Relaxed crystal structures

Rb3Au2Br (I4/mmm), relaxed in r2SCAN:
{"group": "I4/mmm", "cell": {"a": 4.925, "c": 20.915}, "sites": [["Rb", "2a", 0, 0, 0], ["Rb", "4e", 0, 0, 0.3347], ["Au", "4e", 0, 0, 0.1678], ["Br", "2b", 0, 0, 0.5]]}

Rb4Au3Br (Im-3m), relaxed in r2SCAN:
{"group": "Im-3m", "cell": {"a": 8.247}, "sites": [["Br", "2a", 0, 0, 0], ["Au", "6b", 0, 0.5, 0.5], ["Rb", "8c", 0.25, 0.25, 0.25]]}

Rb4Au3Cl (Im-3m), relaxed in r2SCAN:
{"group": "Im-3m", "cell": {"a": 8.169}, "sites": [["Cl", "2a", 0, 0, 0], ["Au", "6b", 0, 0.5, 0.5], ["Rb", "8c", 0.25, 0.25, 0.25]]}

Rb2AuH (Fm-3m), relaxed in r2SCAN:
{"group": "Fm-3m", "cell": {"a": 7.958}, "sites": [["Au", "4a", 0, 0, 0], ["H", "4b", 0.5, 0.5, 0.5], ["Rb", "8c", 0.25, 0.25, 0.25]]}

Cs4Rb4Au7Br (P-43m), relaxed in r2SCAN:
{"group": "P-43m", "cell": {"a": 8.426}, "sites": [["Br", "1a", 0, 0, 0], ["Au", "1b", 0.5, 0.5, 0.5], ["Au", "3c", 0, 0.5, 0.5], ["Au", "3d", 0.5, 0, 0], ["Rb", "4e", 0.2483, 0.2483, 0.2483], ["Cs", "4e", 0.7502, 0.7502, 0.7502]]}

Rb3KAu3Br (R-3m), relaxed in r2SCAN:
{"group": "R-3m", "cell": {"a": 11.559, "c": 7.077}, "sites": [["Br", "3a", 0, 0, 0], ["K", "3b", 0, 0, 0.5], ["Au", "9e", 0.5, 0, 0], ["Rb", "9d", 0.5, 0, 0.5]]}

Rb4Au3Br (Cmcm), relaxed in r2SCAN:
{"group": "Cmcm", "cell": {"a": 4.847, "b": 51.244, "c": 4.881}, "sites": [["Rb", "4c", 0, 0.0337, 0.25], ["Rb", "4c", 0, 0.4136, 0.25], ["Rb", "4c", 0, 0.6526, 0.25], ["Rb", "4c", 0, 0.786, 0.25], ["Au", "4c", 0, 0.4843, 0.25], ["Au", "4c", 0, 0.104, 0.25], ["Au", "4c", 0, 0.8634, 0.25], ["Br", "4c", 0, 0.7184, 0.25]]}

Rb4Au3Br (P4/mmm), relaxed in r2SCAN:
{"group": "P4/mmm", "cell": {"a": 4.114, "c": 16.532}, "sites": [["Br", "1a", 0, 0, 0], ["Au", "1b", 0, 0, 0.5], ["Au", "2g", 0, 0, 0.2529], ["Rb", "2h", 0.5, 0.5, 0.1239], ["Rb", "2h", 0.5, 0.5, 0.3759]]}
